Relaxed structures: Im-3m W(110) on Pnma GeS(100)

12 cells of W(110) on 5 of GeS(100), with [1-10] along [001]; the film is strained by −1.3% and −5.0% in the plane and +2.6% along its normal. The learned potential PET-MAD placed the film on the substrate, for up to three pairs of terminations. DFT then relaxed up to 6 Å on each side of the interface, with the rest of the substrate held and the rest of the film rigid, and the same atoms of each slab alone.

The interface (Ge50S50W72), relaxed in r2SCAN+rVV10:
172
Lattice="0 4.4093 0 -18.0104 0 0 0 0 51.2" pbc="T T F"
Ge -15.31 2.646 6.77
Ge -11.707 2.646 6.77
Ge -8.105 2.646 6.77
Ge -4.503 2.646 6.77
Ge -0.901 2.646 6.77
S -17.108 4.247 7.08
S -13.505 4.247 7.08
S -9.903 4.247 7.08
S -6.301 4.247 7.08
S -2.699 4.247 7.08
S -15.305 2.056 9.111
S -11.703 2.056 9.111
S -8.101 2.056 9.111
S -4.499 2.056 9.111
S -0.897 2.056 9.111
Ge -17.107 0.457 9.413
Ge -13.505 0.457 9.413
Ge -9.902 0.457 9.413
Ge -6.3 0.457 9.413
Ge -2.698 0.457 9.413
Ge -15.309 3.83 12.134
Ge -11.707 3.83 12.134
Ge -8.105 3.83 12.134
Ge -4.503 3.83 12.134
Ge -0.901 3.83 12.134
S -17.11 2.235 12.43
S -13.508 2.235 12.43
S -9.906 2.235 12.43
S -6.304 2.235 12.43
S -2.702 2.235 12.43
S -15.309 0.03 14.499
S -11.707 0.03 14.499
S -8.105 0.03 14.499
S -4.503 0.03 14.499
S -0.901 0.03 14.499
Ge -17.11 1.626 14.795
Ge -13.508 1.626 14.795
Ge -9.906 1.626 14.795
Ge -6.304 1.626 14.795
Ge -2.702 1.626 14.795
Ge -15.309 2.784 17.394
Ge -11.707 2.784 17.394
Ge -8.105 2.784 17.394
Ge -4.503 2.784 17.394
Ge -0.901 2.784 17.394
S -17.11 4.379 17.689
S -13.508 4.379 17.689
S -9.906 4.379 17.689
S -6.304 4.379 17.689
S -2.702 4.379 17.689
S -15.309 2.174 19.759
S -11.707 2.174 19.759
S -8.105 2.174 19.759
S -4.503 2.174 19.759
S -0.901 2.174 19.759
Ge -17.11 0.579 20.054
Ge -13.508 0.579 20.054
Ge -9.906 0.579 20.054
Ge -6.304 0.579 20.054
Ge -2.702 0.579 20.054
Ge -15.309 3.83 22.653
Ge -11.707 3.83 22.653
Ge -8.105 3.83 22.653
Ge -4.503 3.83 22.653
Ge -0.901 3.83 22.653
S -17.11 2.235 22.948
S -13.508 2.235 22.948
S -9.906 2.235 22.948
S -6.304 2.235 22.948
S -2.702 2.235 22.948
S -15.309 0.03 25.018
S -11.707 0.03 25.018
S -8.105 0.03 25.018
S -4.503 0.03 25.018
S -0.901 0.03 25.018
Ge -17.11 1.626 25.314
Ge -13.508 1.626 25.314
Ge -9.906 1.626 25.314
Ge -6.304 1.626 25.314
Ge -2.702 1.626 25.314
Ge -8.05 2.975 27.642
Ge -4.561 2.974 27.644
S -9.822 0.088 28.049
S -6.305 0.082 28.009
S -2.787 0.088 28.05
Ge -11.588 2.983 27.984
Ge -1.021 2.982 27.984
S -17.172 0.122 28.706
S -13.448 0.122 28.706
Ge -15.31 2.969 28.679
S -11.213 2.279 30.425
S -7.934 2.337 30.371
S -4.674 2.337 30.37
S -1.395 2.279 30.425
Ge -9.534 0.716 30.716
Ge -3.074 0.715 30.715
Ge -6.304 0.763 30.712
Ge -17.753 0.745 30.921
Ge -12.866 0.746 30.92
S -15.31 2.869 31.189
W -16.778 2.05 33.032
W -13.841 2.05 33.032
W -7.824 2.094 32.99
W -4.785 2.094 32.99
W -10.847 2.057 33.063
W -1.762 2.057 33.063
W -12.321 4.224 33.134
W -0.287 4.224 33.134
W -15.309 4.281 33.103
W -9.341 4.282 33.117
W -6.304 4.289 33.095
W -3.268 4.282 33.117
W -15.31 2.062 35.344
W -9.302 2.055 35.33
W -6.304 2.063 35.312
W -3.306 2.055 35.33
W -7.804 4.263 35.323
W -4.805 4.263 35.323
W -12.302 2.045 35.362
W -0.307 2.045 35.362
W -16.805 4.258 35.361
W -13.814 4.258 35.361
W -10.805 4.253 35.358
W -1.804 4.253 35.358
W -16.81 2.053 37.64
W -13.809 2.053 37.64
W -10.802 2.053 37.642
W -7.802 2.056 37.627
W -4.806 2.056 37.627
W -1.807 2.053 37.642
W -15.31 4.258 37.638
W -12.304 4.255 37.65
W -9.302 4.26 37.635
W -6.304 4.26 37.63
W -3.307 4.26 37.635
W -0.304 4.255 37.65
W -15.309 2.054 39.919
W -12.308 2.054 39.919
W -9.306 2.054 39.919
W -6.304 2.054 39.919
W -3.302 2.054 39.919
W -0.3 2.054 39.919
W -16.81 4.259 39.919
W -13.808 4.259 39.919
W -10.807 4.259 39.919
W -7.805 4.259 39.919
W -4.803 4.259 39.919
W -1.801 4.259 39.919
W -16.807 2.052 42.2
W -13.805 2.052 42.2
W -10.803 2.052 42.2
W -7.802 2.052 42.2
W -4.8 2.052 42.2
W -1.798 2.052 42.2
W -15.306 4.257 42.2
W -12.304 4.257 42.2
W -9.303 4.257 42.2
W -6.301 4.257 42.2
W -3.299 4.257 42.2
W -0.297 4.257 42.2
W -15.301 2.052 44.424
W -12.299 2.052 44.424
W -9.297 2.052 44.424
W -6.296 2.052 44.424
W -3.294 2.052 44.424
W -0.292 2.052 44.424
W -16.802 4.256 44.424
W -13.8 4.256 44.424
W -10.798 4.256 44.424
W -7.797 4.256 44.424
W -4.795 4.256 44.424
W -1.793 4.256 44.424

The strained slab of Im-3m W(110) alone (W72), relaxed in r2SCAN+rVV10:
72
Lattice="0 4.4093 0 -18.0104 0 0 0 0 25.6" pbc="T T F"
W -16.814 2.018 7.126
W -13.812 2.018 7.126
W -10.81 2.018 7.126
W -7.809 2.018 7.126
W -4.807 2.018 7.126
W -1.805 2.018 7.126
W -15.313 4.223 7.126
W -12.311 4.223 7.126
W -9.31 4.223 7.126
W -6.308 4.223 7.126
W -3.306 4.223 7.126
W -0.304 4.223 7.126
W -15.313 2.018 9.364
W -12.312 2.018 9.364
W -9.31 2.018 9.364
W -6.308 2.018 9.364
W -3.307 2.018 9.364
W -0.305 2.018 9.364
W -16.814 4.223 9.364
W -13.813 4.223 9.364
W -10.811 4.223 9.364
W -7.809 4.223 9.364
W -4.807 4.223 9.364
W -1.806 4.223 9.364
W -16.815 2.019 11.668
W -13.813 2.019 11.668
W -10.811 2.019 11.668
W -7.809 2.019 11.668
W -4.808 2.019 11.668
W -1.806 2.019 11.668
W -15.314 4.223 11.668
W -12.312 4.223 11.668
W -9.31 4.223 11.668
W -6.309 4.223 11.668
W -3.307 4.223 11.668
W -0.305 4.223 11.668
W -15.314 2.019 13.947
W -12.312 2.019 13.947
W -9.31 2.019 13.947
W -6.308 2.019 13.947
W -3.307 2.019 13.947
W -0.305 2.019 13.947
W -16.815 4.224 13.947
W -13.813 4.224 13.947
W -10.811 4.224 13.947
W -7.809 4.224 13.947
W -4.808 4.224 13.947
W -1.806 4.224 13.947
W -16.811 2.017 16.228
W -13.809 2.017 16.228
W -10.808 2.017 16.228
W -7.806 2.017 16.228
W -4.804 2.017 16.228
W -1.803 2.017 16.228
W -15.31 4.222 16.228
W -12.309 4.222 16.228
W -9.307 4.222 16.228
W -6.305 4.222 16.228
W -3.304 4.222 16.228
W -0.302 4.222 16.228
W -15.305 2.017 18.453
W -12.304 2.017 18.453
W -9.302 2.017 18.453
W -6.3 2.017 18.453
W -3.299 2.017 18.453
W -0.297 2.017 18.453
W -16.806 4.221 18.453
W -13.805 4.221 18.453
W -10.803 4.221 18.453
W -7.801 4.221 18.453
W -4.799 4.221 18.453
W -1.798 4.221 18.453
